Relaxed surfaces of Al3SiS6 (P-6)

Miller indices refer to the conventional cell with roughly a = 8.6 Å, c = 7.4 Å. A slab's termination, or an adsorbate's site, needn't be the most stable one. Unless it was free, the lattice is the bulk crystal's, which may come from another functional.

A (10-12) slab (24 Al, 48 S and 8 Si atoms), relaxed in r2SCAN with the first 31 atoms held:
80
Lattice="8.7347 0 0 0 16.8273 0 0 0 27.1338" pbc="T T F"
S 4.927 0.027 11.228
S 0.734 8.395 11.251
Al 7.4 7.828 11.527
Al 2.885 16.15 11.571
Al 6.347 15.376 11.948
S 7.555 2.639 12.025
Al 1.994 6.801 12.027
S 3.188 11.037 11.992
Si 4.367 9.249 12.184
S 6.495 6.05 12.393
S 2.17 14.304 12.47
S 2.055 1.276 12.689
S 6.423 9.673 12.656
S 1.506 4.907 12.949
S 6.005 13.433 12.894
Al 8.075 4.722 13.039
Al 3.87 13.067 13.073
Si 0 1.385 13.314
S 3.492 7.837 13.55
S 7.859 16.266 13.583
S 0.56 10.054 14.54
S 5.101 1.594 14.562
Al 3.033 1.027 14.838
Al 7.252 9.349 14.883
Al 6.362 0 15.338
S 7.555 4.236 15.304
Al 1.98 8.574 15.26
S 3.188 12.666 15.337
Si 0 2.447 15.496
S 2.127 16.076 15.704
S 6.538 7.503 15.782
S 8.343 14.601 7.301
S 4.958 15.119 7.706
S 0.513 6.641 7.866
S 7.569 0.881 8.64
Al 6.548 13.826 8.567
Al 3.122 14.515 8.608
S 3.28 9.364 8.672
Al 7.373 6.026 8.8
S 2.142 12.64 8.914
Si 8.61 15.91 8.915
S 6.503 4.101 9.011
Al 1.737 5.363 9.1
S 5.987 11.772 9.204
S 1.997 16.374 9.339
S 6.418 8.018 9.383
S 1.606 3.269 9.484
Al 3.843 11.417 9.56
Al 8.18 2.75 9.674
Si 4.299 8.202 10.011
S 3.515 6.168 10.317
S 7.831 14.598 10.431
S 2.073 2.854 15.951
S 6.518 11.251 15.976
Al 8.066 6.172 16.451
Al 3.51 14.618 16.5
Si 4.455 11.366 16.608
S 1.393 6.919 16.691
S 5.666 15.271 16.725
S 7.886 1.023 16.827
S 3.578 9.409 16.817
S 5.023 3.448 17.979
S 1.058 11.558 18.051
Al 3.047 2.496 18.229
Al 7.68 11.05 18.228
Al 6.607 2.045 18.584
S 7.609 5.801 18.731
Al 0.218 7.825 18.804
Si 4.693 12.333 18.79
S 3.463 14.182 18.789
Al 4.714 16.211 18.772
S 7.141 9.035 18.924
Al 2.4 10.039 18.928
S 2.797 0.488 18.969
Si 8.483 3.85 18.981
S 6.686 12.842 19.149
S 1.751 4.098 19.299
S 6.42 0.267 19.855
S 1.955 8.165 20.008
S 3.978 10.977 20.192

A (10-12) slab (24 Al, 48 S and 8 Si atoms), relaxed in r2SCAN with the first 35 atoms held:
80
Lattice="8.7347 0 0 0 16.8273 0 0 0 26.2104" pbc="T T F"
Al 7.252 6.124 10.615
Al 3.033 14.629 10.57
S 7.555 1.011 11.036
Al 1.98 5.349 10.992
S 3.188 9.441 11.069
Al 6.362 13.602 11.07
Si 0 16.05 11.228
S 2.127 12.851 11.436
S 6.538 4.278 11.513
S 6.423 8.077 11.733
S 2.055 16.474 11.7
S 1.638 3.407 11.938
S 5.873 11.708 11.993
Al 8.238 3.04 12.116
Al 3.708 11.523 12.082
Si 4.367 8.186 12.358
S 3.492 6.24 12.627
S 7.859 14.638 12.594
S 4.927 0.027 13.583
S 0.734 8.395 13.606
Al 7.4 7.828 13.882
Al 2.885 16.15 13.927
S 3.188 11.037 14.347
Al 6.347 15.376 14.304
S 7.555 2.639 14.38
Al 1.994 6.801 14.382
Si 4.367 9.249 14.54
S 6.495 6.05 14.748
S 2.17 14.304 14.825
S 2.055 1.276 15.044
S 6.423 9.673 15.011
S 6.005 13.433 15.25
S 1.506 4.907 15.304
Al 8.075 4.722 15.394
Al 3.87 13.067 15.428
S 4.853 13.443 6.706
S 0.666 4.943 6.765
Si 4.285 5.922 7.534
Al 7.46 4.611 7.688
S 3.192 7.773 7.657
Al 3.012 12.905 7.748
S 7.567 16.148 7.711
S 6.456 2.71 7.888
S 2.113 11.018 8.097
Al 6.05 12.301 8.107
Al 1.799 3.727 8.166
S 2.04 14.875 8.425
S 1.471 1.623 8.478
S 6.389 6.421 8.457
S 5.937 10.213 8.542
Al 8.019 1.359 8.637
Al 3.792 9.62 8.669
Si 8.659 15.023 9.044
S 3.454 4.643 9.342
S 7.884 12.996 9.333
S 5.09 15.016 10.024
S 0.555 6.769 10.186
Si 0 1.382 15.673
S 3.493 7.824 15.896
S 7.847 16.256 15.938
S 5.109 1.471 16.973
S 0.659 10.109 16.956
Al 2.992 1.117 17.295
Al 7.326 9.449 17.27
S 7.58 4.237 17.641
Al 2.078 8.616 17.662
S 3.226 12.693 17.71
Al 6.532 0.077 17.874
Si 0.114 2.396 17.85
Al 8.42 6.296 18.153
S 6.53 11.433 18.204
Al 4.017 14.877 18.245
S 2.244 16.042 18.221
S 2.08 2.905 18.299
S 6.694 7.599 18.258
Si 4.543 11.142 18.332
S 1.703 6.727 18.744
S 6.02 15.002 18.926
S 3.706 9.471 19.093
S 7.96 1.124 19.244

A (10-11) slab (12 Al, 24 S and 4 Si atoms), relaxed in r2SCAN with the first 13 atoms held:
40
Lattice="8.7347 0 0 4.3674 10.559 0 0 0 24.7847" pbc="T T F"
S 2.055 2.925 10.631
Al 6.362 0 10.934
S 6.495 9.96 11.517
S 7.859 1.461 12.056
S 7.555 6.607 12.238
S 4.927 3.877 12.3
S 10.241 9.05 12.404
Al 8.075 8.903 12.547
Al 2.885 3.315 12.847
S 10.79 5.52 13.296
Al 6.347 2.698 13.448
Si 8.735 5.82 13.855
S 2.17 1.845 14.279
S 8.912 9.075 6.581
S 7.475 1.362 6.772
Al 7.13 8.872 7.794
S 1.896 0.437 7.981
Si 8.455 0.853 8.4
Al 10.076 9.056 8.442
S 6.244 7.227 8.856
S 4.978 0.733 9.395
S 12.151 9.548 9.396
S 10.033 7.077 9.475
S 7.505 4.093 9.588
Al 8.037 6.271 9.776
Al 2.843 0.819 10.034
Si 8.648 2.474 10.212
Al 3.938 0.662 14.625
S 7.94 4.01 14.732
S 7.528 9.095 14.845
S 5.893 1.355 15.157
S 4.993 5.751 15.418
Al 2.747 5.994 15.503
Si 8.854 7.487 15.594
S 10.837 8.091 15.858
Al 6.892 5.043 16.548
Al 4.308 4.301 17.036
S 2.184 4.472 17.051
S 7.998 6.762 17.368
S 6.067 3.698 18.096

A (11-22) slab (24 Al, 48 S and 8 Si atoms), relaxed in r2SCAN with the first 28 atoms held:
80
Lattice="11.4266 0 0 0 15.129 0 0 0 25.807" pbc="T T F"
Si 8.717 5.043 11.002
Al 4.919 6.134 10.974
Al 10.519 13.597 11.069
Al 10.003 1.922 11.505
Al 4.166 9.564 11.609
S 1.016 12.432 11.833
S 6.753 4.868 11.861
S 3.358 5.35 12.291
S 8.938 12.966 12.403
S 0.15 3.351 12.563
S 5.887 10.915 12.591
S 11.344 6.91 12.759
S 5.655 14.475 12.787
S 8.348 1.717 12.901
Si 10.281 5.043 12.857
S 2.534 9.156 12.986
Al 2.272 6.996 13.206
Al 7.975 14.739 13.216
S 2.127 0.622 13.329
S 7.873 8.01 13.301
Si 5.378 12.607 13.818
Al 1.581 13.699 13.79
Al 7.181 6.032 13.885
Al 6.665 9.487 14.32
Al 0.827 1.999 14.425
S 9.104 4.868 14.649
S 3.414 12.432 14.677
S 0.019 12.915 15.106
S 1.396 11.411 6.812
S 3.448 8.276 6.993
S 8.322 0.955 7.4
Al 2.336 9.761 8.081
Al 3.428 6.828 8.627
Si 0.523 11.716 8.668
Al 8.689 14.418 8.779
S 4.812 5.176 8.954
S 9.95 12.431 9.039
Al 7.394 1.98 9.08
S 0.384 9.533 9.297
S 1.417 6.176 9.388
S 6.883 13.366 9.444
S 9.161 3.341 9.763
S 3.631 10.949 9.767
S 3.168 14.432 9.783
S 9.122 6.812 9.91
S 10.665 0.389 10.032
Si 2.239 12.582 10.054
S 5.567 1.781 10.159
Al 11.298 7.351 10.325
S 5.21 8.184 10.293
Al 5.373 14.682 10.359
S 8.286 10.88 15.28
S 2.593 3.196 15.451
S 7.988 14.439 15.526
S 2.217 6.848 15.582
S 4.897 9.393 15.632
S 5.871 5.753 15.695
Si 6.896 12.588 15.7
S 10.633 1.559 15.772
Al 4.374 7.385 16.102
Al 10.313 14.509 16.15
S 4.518 0.364 16.312
S 10.411 8.022 16.271
Si 1.959 4.904 16.55
Al 9.882 5.907 16.734
Al 8.692 9.196 16.783
Al 3.966 13.425 16.862
Al 3.22 1.723 17.366
S 5.882 12.342 17.475
S 0.19 4.741 17.59
Al 6.883 6.625 17.75
Si 3.824 4.885 17.965
S 8.373 5.134 18.162
S 7.239 8.74 18.289
S 2.446 12.766 18.287
S 10.292 14.03 18.314
Al 1.008 14.396 18.354
S 4.583 6.799 18.457
S 4.657 3.185 18.593
S 1.621 1.336 18.771

A (11-21) slab (18 Al, 36 S and 6 Si atoms), relaxed in r2SCAN with the first 24 atoms held:
60
Lattice="11.4266 0 0 1.411 11.3391 0 0 0 26.9594" pbc="T T F"
S 8.376 4.444 11.264
Al 11.024 7.693 11.513
S 1.917 8.188 11.602
Si 3.967 0.14 12.042
Al 8.479 10.054 12.094
S 5.445 6.933 12.191
Al 6.744 5.198 12.486
S 10.891 0.357 12.649
S 7.496 0.999 12.576
S 5.024 3.565 12.838
Si 5.532 1.522 13.28
S 10.65 6.522 13.292
Al 1.961 9.917 13.264
S 4.316 10.307 13.499
S 7.787 9.169 13.957
Al 9.329 0.815 14.112
Al 8.995 7.425 14.377
S 1.972 2.337 14.491
S 9.895 3.118 14.474
S 7.422 5.683 14.735
S 1.699 8.64 15.021
Al 2.936 0.549 15.27
S 5.256 1.044 15.359
Si 8.717 4.335 15.799
S 4.987 5.307 6.528
S 1.404 6.163 6.806
S 11.105 9.19 7.484
Al 3.394 6.108 7.761
Si 12.006 7.448 8.233
Al 5.657 4.739 8.538
S 4.037 8.316 8.718
S 7.067 6.773 8.811
S 12.551 10.5 8.878
S 6.097 2.696 9.203
Si 2.048 8.73 9.491
S 10.999 6.123 9.723
S 3.671 5.095 9.819
Al 8.765 6.319 10.181
Al 5.735 7.924 10.274
Al 4.372 3.046 10.516
S 9.477 8.864 10.533
S 6.535 10.186 10.726
S 2.813 1.444 10.871
Al 0.393 3.007 15.845
Al 11.241 9.285 15.788
S 10.354 11.222 16.05
S 0.796 5.231 16.352
S 4.592 4.843 16.53
S 9.682 7.808 16.572
Al 5.595 2.925 16.875
Si 10.232 5.719 17.014
S 7.802 3.057 17.186
S 3.835 11.029 17.18
Al 2.376 1.805 17.827
S 11.448 2.203 17.97
Al 3.512 4.063 18.279
Al 0.697 4.345 18.588
S 4.663 2.119 18.787
S 10.191 5.461 19.061
S 2.334 4.992 19.878

A (11-21) slab (18 Al, 36 S and 6 Si atoms), relaxed in r2SCAN with the first 24 atoms held:
60
Lattice="11.4266 0 0 1.411 11.3391 0 0 0 26.9594" pbc="T T F"
S 8.376 4.444 11.264
Al 11.024 7.693 11.513
S 1.917 8.188 11.602
Si 3.967 0.14 12.042
Al 8.479 10.054 12.094
S 5.445 6.933 12.191
Al 6.744 5.198 12.486
S 10.891 0.357 12.649
S 7.496 0.999 12.576
S 5.024 3.565 12.838
Si 5.532 1.522 13.28
S 10.65 6.522 13.292
Al 1.961 9.917 13.264
S 4.316 10.307 13.499
S 7.787 9.169 13.957
Al 9.329 0.815 14.112
Al 8.995 7.425 14.377
S 1.972 2.337 14.491
S 9.895 3.118 14.474
S 7.422 5.683 14.735
S 1.699 8.64 15.021
Al 2.936 0.549 15.27
S 5.256 1.044 15.359
Si 8.717 4.335 15.799
S 4.943 5.279 6.53
S 1.415 6.32 6.859
S 10.184 8.453 7.358
Al 3.39 6.171 7.771
Si 11.793 7.588 8.185
Al 5.636 4.702 8.507
S 3.968 8.267 8.736
S 7.069 6.73 8.797
S 6.113 2.658 9.2
S 1.748 10.967 9.316
Si 1.932 9.002 9.455
S 3.68 5.062 9.837
S 11.093 6.093 9.843
Al 8.853 6.236 10.038
Al 5.666 7.847 10.207
Al 4.354 3.022 10.432
S 9.577 8.994 10.547
S 6.527 10.179 10.766
S 2.801 1.476 10.951
Al 11.226 9.296 15.714
Al 0.413 3.072 15.773
S 10.395 11.25 16.09
S 0.785 5.32 16.335
S 4.445 4.878 16.407
Al 5.535 2.95 16.633
S 9.657 7.84 16.607
Si 10.193 5.772 16.985
S 3.919 10.789 17.132
S 7.686 3.143 17.212
S 0.503 2.396 18.044
Al 2.464 1.285 18.235
Al 3.773 4.376 18.37
Al 0.737 4.63 18.575
S 4.473 2.264 18.684
S 10.182 5.478 19.07
S 2.44 5.238 19.817
